Relaxed surfaces of TiRu7O16 (Immm)

Miller indices refer to the conventional cell with roughly a = 6.4 Å, b = 6.4 Å, c = 12.4 Å. A slab's termination, or an adsorbate's site, needn't be the most stable one. Unless it was free, the lattice is the bulk crystal's, which may come from another functional.

A (100) slab with H added as an adsorbate (1 H, 48 O, 21 Ru and 3 Ti atoms, net moment 10.1 μB), relaxed in r2SCAN with the first 44 atoms held:
73
Lattice="6.4056 0 0 0 12.3246 0 0 0 23.638" pbc="T T F"
O 0 6.162 6.136
O 0 0 6.169
O 0 3.103 6.153
O 0 9.222 6.153
O 1.977 4.681 7.217
O 4.429 4.681 7.217
O 1.977 7.643 7.217
O 4.429 7.643 7.217
Ru 0 1.546 7.285
O 1.98 1.554 7.303
O 4.425 1.554 7.303
Ru 0 4.631 7.263
Ru 0 7.694 7.263
Ru 0 10.779 7.285
O 1.98 10.771 7.303
O 4.425 10.771 7.303
Ru 3.203 0 7.47
Ru 3.203 3.127 7.477
Ti 3.203 6.162 7.521
Ru 3.203 9.197 7.477
O 0 0 8.608
O 0 3.091 8.626
O 0 6.162 8.624
O 0 9.234 8.626
O 3.203 0 9.32
O 3.203 3.07 9.322
O 3.203 6.162 9.308
O 3.203 9.254 9.322
Ti 0 0 10.569
O 1.263 1.502 10.569
Ru 3.203 1.542 10.569
O 5.142 1.502 10.569
Ru 0 3.062 10.569
O 1.259 4.616 10.569
Ru 3.203 4.606 10.569
O 5.147 4.616 10.569
Ru 0 6.162 10.569
O 1.259 7.708 10.569
Ru 3.203 7.719 10.569
O 5.147 7.708 10.569
Ru 0 9.262 10.569
O 1.263 10.823 10.569
Ru 3.203 10.783 10.569
O 5.142 10.823 10.569
O 3.204 0 11.815
O 3.206 3.07 11.821
O 3.203 6.162 11.828
O 3.206 9.255 11.821
O 6.403 0 12.52
O 6.388 3.079 12.527
O 0.008 6.162 12.517
O 6.388 9.245 12.527
Ti 3.182 6.162 13.603
Ru 3.207 0 13.663
Ru 3.206 3.124 13.672
Ru 3.206 9.201 13.672
O 1.987 1.547 13.843
Ru 6.402 4.591 13.798
Ru 6.402 7.734 13.798
O 1.987 10.777 13.843
Ru 0.003 1.526 13.884
O 4.425 1.546 13.852
O 1.958 4.677 13.901
O 4.442 4.7 13.938
O 1.958 7.648 13.901
O 4.442 7.624 13.938
Ru 0.003 10.799 13.884
O 4.425 10.778 13.852
O 0.001 0 15.024
O 6.403 3.04 14.983
O 6.403 9.285 14.983
O 0.066 6.162 15.118
H 5.852 6.162 15.855

A (100) slab with H added as an adsorbate (1 H, 48 O, 21 Ru and 3 Ti atoms, net moment 9.9 μB), relaxed in r2SCAN with the first 44 atoms held:
73
Lattice="6.4056 0 0 0 12.3246 0 0 0 23.638" pbc="T T F"
O 0 6.162 6.136
O 0 0 6.169
O 0 3.103 6.153
O 0 9.222 6.153
O 1.977 4.681 7.217
O 4.429 4.681 7.217
O 1.977 7.643 7.217
O 4.429 7.643 7.217
Ru 0 1.546 7.285
O 1.98 1.554 7.303
O 4.425 1.554 7.303
Ru 0 4.631 7.263
Ru 0 7.694 7.263
Ru 0 10.779 7.285
O 1.98 10.771 7.303
O 4.425 10.771 7.303
Ru 3.203 0 7.47
Ru 3.203 3.127 7.477
Ti 3.203 6.162 7.521
Ru 3.203 9.197 7.477
O 0 0 8.608
O 0 3.091 8.626
O 0 6.162 8.624
O 0 9.234 8.626
O 3.203 0 9.32
O 3.203 3.07 9.322
O 3.203 6.162 9.308
O 3.203 9.254 9.322
Ti 0 0 10.569
O 1.263 1.502 10.569
Ru 3.203 1.542 10.569
O 5.142 1.502 10.569
Ru 0 3.062 10.569
O 1.259 4.616 10.569
Ru 3.203 4.606 10.569
O 5.147 4.616 10.569
Ru 0 6.162 10.569
O 1.259 7.708 10.569
Ru 3.203 7.719 10.569
O 5.147 7.708 10.569
Ru 0 9.262 10.569
O 1.263 10.823 10.569
Ru 3.203 10.783 10.569
O 5.142 10.823 10.569
O 3.205 -0.001 11.817
O 3.203 3.069 11.813
O 3.208 6.164 11.834
O 3.202 9.255 11.818
O 0.003 3.095 12.518
O 6.387 6.186 12.522
O 6.403 9.232 12.506
O 6.394 12.306 12.54
Ti 3.206 6.168 13.616
Ru 3.188 3.131 13.659
Ru 3.201 9.199 13.663
Ru 3.199 12.323 13.667
O 1.96 1.548 13.815
Ru 6.402 1.513 13.806
O 4.432 1.561 13.841
Ru 6.403 4.671 13.795
O 1.979 10.766 13.839
O 4.42 10.766 13.844
O 1.956 4.697 13.905
O 4.436 4.678 13.944
O 1.977 7.643 13.925
O 4.426 7.648 13.935
Ru 6.405 7.718 13.898
Ru 6.402 10.763 13.874
O 6.402 6.219 15.001
O 6.403 9.228 15.029
O 6.4 12.278 14.969
O 0.067 3.099 15.102
H 5.939 3.115 15.902

A (100) slab (48 O, 21 Ru and 3 Ti atoms, net moment 10.7 μB), relaxed in r2SCAN with the first 44 atoms held:
72
Lattice="6.4056 0 0 0 12.3246 0 0 0 23.638" pbc="T T F"
O 0 6.162 6.136
O 0 0 6.169
O 0 3.103 6.153
O 0 9.222 6.153
O 1.977 4.681 7.217
O 4.429 4.681 7.217
O 1.977 7.643 7.217
O 4.429 7.643 7.217
Ru 0 1.546 7.285
O 1.98 1.554 7.303
O 4.425 1.554 7.303
Ru 0 4.631 7.263
Ru 0 7.694 7.263
Ru 0 10.779 7.285
O 1.98 10.771 7.303
O 4.425 10.771 7.303
Ru 3.203 0 7.47
Ru 3.203 3.127 7.477
Ti 3.203 6.162 7.521
Ru 3.203 9.197 7.477
O 0 0 8.608
O 0 3.091 8.626
O 0 6.162 8.624
O 0 9.234 8.626
O 3.203 0 9.32
O 3.203 3.07 9.322
O 3.203 6.162 9.308
O 3.203 9.254 9.322
Ti 0 0 10.569
O 1.263 1.502 10.569
Ru 3.203 1.542 10.569
O 5.142 1.502 10.569
Ru 0 3.062 10.569
O 1.259 4.616 10.569
Ru 3.203 4.606 10.569
O 5.147 4.616 10.569
Ru 0 6.162 10.569
O 1.259 7.708 10.569
Ru 3.203 7.719 10.569
O 5.147 7.708 10.569
Ru 0 9.262 10.569
O 1.263 10.823 10.569
Ru 3.203 10.783 10.569
O 5.142 10.823 10.569
O 3.202 0 11.818
O 3.202 3.07 11.817
O 3.202 6.162 11.83
O 3.202 9.255 11.817
O 6.403 0 12.53
O 6.403 3.092 12.512
O 6.402 6.162 12.513
O 6.403 9.233 12.512
Ti 3.199 6.162 13.618
Ru 3.199 0 13.668
Ru 3.199 3.128 13.663
Ru 3.199 9.197 13.663
O 1.976 1.554 13.837
O 4.422 1.554 13.837
O 1.976 10.771 13.837
O 4.422 10.771 13.837
Ru 6.402 1.546 13.853
Ru 6.401 4.631 13.876
O 1.973 4.682 13.921
O 4.424 4.682 13.923
O 1.973 7.642 13.921
O 4.424 7.642 13.923
Ru 6.401 7.694 13.876
Ru 6.402 10.778 13.853
O 6.401 0 14.969
O 6.402 3.104 14.986
O 6.401 6.162 15.003
O 6.402 9.22 14.986
